Relaxed surfaces of TbFeB (Pnma)

Miller indices refer to the conventional cell with roughly a = 6.5 Å, b = 3.6 Å, c = 7.5 Å. A slab's termination, or an adsorbate's site, needn't be the most stable one. Unless it was free, the lattice is the bulk crystal's, which may come from another functional.

A (001) slab (16 B, 16 Fe and 16 Tb atoms), relaxed in r2SCAN with the first 20 atoms held:
48
Lattice="3.5382 0 0 0 12.5747 0 0 0 30.9356" pbc="T T F"
B 0.885 1.282 12.676
B 0.885 7.569 12.676
Fe 0.885 5.525 13.255
Fe 0.885 11.812 13.255
Fe 2.654 0.828 13.489
Fe 2.654 7.116 13.489
B 2.654 5.071 14.068
B 2.654 11.359 14.068
Tb 0.885 2.968 14.875
Tb 0.885 9.255 14.875
Tb 0.885 6.154 16.06
Tb 0.885 12.441 16.06
B 2.654 1.925 16.926
B 2.654 8.212 16.926
Fe 2.654 3.98 17.367
Fe 2.654 10.267 17.367
Fe 0.885 2.406 17.748
Fe 0.885 8.694 17.748
B 0.885 4.462 18.189
B 0.885 10.749 18.189
Tb 0.885 0.058 7.776
Tb 0.885 6.346 7.776
B 2.654 1.92 8.774
Fe 2.654 4.043 8.776
B 2.654 8.208 8.774
Fe 2.654 10.33 8.776
Fe 0.885 2.515 9.409
Fe 0.885 8.802 9.409
B 0.885 4.552 9.706
B 0.885 10.839 9.706
Tb 2.654 0.163 10.701
Tb 2.654 6.451 10.701
Tb 2.654 3.356 11.829
Tb 2.654 9.644 11.829
Tb 2.654 0.221 19.095
Tb 2.654 6.509 19.095
Tb 2.654 3.403 20.207
Tb 2.654 9.69 20.207
B 0.885 1.449 21.15
B 0.885 7.736 21.15
Fe 0.885 5.72 21.572
Fe 0.885 12.007 21.572
Fe 2.654 0.979 22.081
Fe 2.654 7.266 22.081
B 2.654 5.137 22.208
B 2.654 11.425 22.208
Tb 0.885 3.207 23.131
Tb 0.885 9.494 23.131

A (102) slab (24 B, 24 Fe and 24 Tb atoms), relaxed in r2SCAN with the first 32 atoms held:
72
Lattice="3.5382 0 0 0 30.2664 0 0 0 28.3539" pbc="T T F"
Fe 2.654 0.147 12.096
Tb 0.885 2.695 12.067
Fe 2.654 15.28 12.096
Tb 0.885 17.828 12.067
Tb 2.654 11.276 12.809
Fe 0.885 13.825 12.78
Tb 2.654 26.409 12.809
Fe 0.885 28.958 12.78
Fe 2.654 4.917 13.583
Tb 2.654 7.966 13.584
Fe 2.654 20.05 13.583
Tb 2.654 23.099 13.584
B 2.654 13.897 13.709
B 2.654 29.03 13.709
B 0.885 5.773 14.001
B 0.885 20.906 14.001
B 2.654 2.961 14.353
B 2.654 18.094 14.353
B 0.885 9.97 14.645
B 0.885 25.103 14.645
Tb 0.885 0.767 14.77
Fe 0.885 3.817 14.771
Tb 0.885 15.901 14.77
Fe 0.885 18.95 14.771
Tb 0.885 12.59 15.545
Tb 0.885 27.724 15.545
Fe 2.654 10.042 15.574
Fe 2.654 25.175 15.574
Tb 2.654 6.038 16.287
Fe 0.885 8.587 16.258
Tb 2.654 21.171 16.287
Fe 0.885 23.72 16.258
B 0.885 5.699 8.351
Tb 0.885 8.292 8.637
Fe 2.654 5.794 9.045
Tb 2.654 1.51 9.388
Fe 0.885 3.967 9.374
Fe 2.654 25.332 10.081
Tb 2.654 28.374 10.12
B 2.654 4.062 10.247
Fe 2.654 10.219 10.159
Tb 2.654 13.317 10.174
B 0.885 11.102 10.591
B 0.885 26.276 10.605
B 2.654 8.144 10.66
B 2.654 23.434 11.023
B 0.885 0.091 11.109
Fe 0.885 9.05 11.237
B 0.885 15.16 11.226
Tb 0.885 6.032 11.31
Tb 0.885 21.318 11.304
Fe 0.885 24.291 11.309
Tb 2.654 17.834 17.044
Fe 2.654 29.842 17.045
Tb 2.654 2.549 17.05
B 2.654 8.706 17.128
Fe 2.654 14.816 17.117
B 2.654 23.776 17.245
B 0.885 0.432 17.331
B 0.885 15.722 17.694
B 2.654 27.857 17.749
B 2.654 12.764 17.763
B 0.885 19.805 18.107
Tb 0.885 10.549 18.18
Fe 0.885 13.648 18.195
Tb 0.885 25.758 18.234
Fe 0.885 28.801 18.273
Fe 2.654 19.9 18.98
Tb 0.885 22.357 18.966
Fe 0.885 18.073 19.309
Tb 2.654 15.574 19.717
B 2.654 18.168 20.003

A (103) slab (24 B, 24 Fe and 24 Tb atoms), relaxed in r2SCAN with the first 26 atoms held:
72
Lattice="3.5382 0 0 0 20.6659 0 0 0 30.397" pbc="T T F"
B 2.654 11.729 12.521
B 0.885 7.701 12.783
Fe 2.654 17.816 13.432
Tb 2.654 3.549 13.739
Fe 2.654 7.615 13.71
Tb 2.654 0.155 13.947
Tb 0.885 13.526 13.904
B 2.654 15.758 13.862
B 0.885 18.589 13.989
Fe 0.885 6.066 14.14
Tb 0.885 10.133 14.111
Fe 0.885 16.532 14.418
B 2.654 5.98 15.067
B 0.885 1.952 15.33
Fe 2.654 12.067 15.979
Fe 2.654 1.867 16.257
Tb 2.654 18.466 16.286
B 2.654 10.01 16.408
Tb 0.885 7.777 16.45
B 0.885 12.84 16.535
Tb 2.654 15.073 16.493
Fe 0.885 0.317 16.687
Tb 0.885 4.384 16.658
Fe 0.885 10.783 16.965
B 2.654 0.232 17.614
B 0.885 16.87 17.876
B 0.885 19.224 8.338
Fe 2.654 8.723 8.371
Tb 2.654 15.145 8.702
Tb 0.885 4.673 8.824
Tb 2.654 11.688 8.824
Tb 0.885 1.089 8.938
B 2.654 6.729 9.045
B 0.885 9.584 9.048
Fe 2.654 19.277 9.051
Fe 0.885 17.457 9.217
Fe 0.885 7.528 9.452
B 0.885 13.464 10.137
B 2.654 17.432 10.083
Fe 2.654 2.925 10.725
B 2.654 0.796 11.035
Fe 2.654 13.327 11.11
Tb 2.654 9.304 11.238
B 0.885 3.667 11.349
Tb 0.885 19.253 11.373
Tb 2.654 5.878 11.485
Fe 0.885 11.797 11.525
Tb 0.885 15.812 11.606
Fe 0.885 1.588 11.683
Fe 2.654 6.345 18.713
Tb 2.654 12.786 18.791
Tb 0.885 2.055 18.912
Fe 2.654 16.801 18.872
B 2.654 4.266 19.048
Tb 2.654 9.346 19.024
Tb 0.885 19.294 19.159
Fe 0.885 15.272 19.287
B 0.885 7.136 19.361
Fe 0.885 5.007 19.671
B 0.885 11.167 20.314
B 2.654 15.134 20.26
Fe 2.654 0.405 20.945
Fe 2.654 11.143 21.18
Fe 0.885 9.323 21.346
B 2.654 19.015 21.349
B 0.885 1.204 21.353
Tb 2.654 6.845 21.458
Tb 2.654 3.259 21.573
Tb 0.885 16.911 21.573
Tb 0.885 13.454 21.695
Fe 0.885 19.875 22.026
B 2.654 9.376 22.059
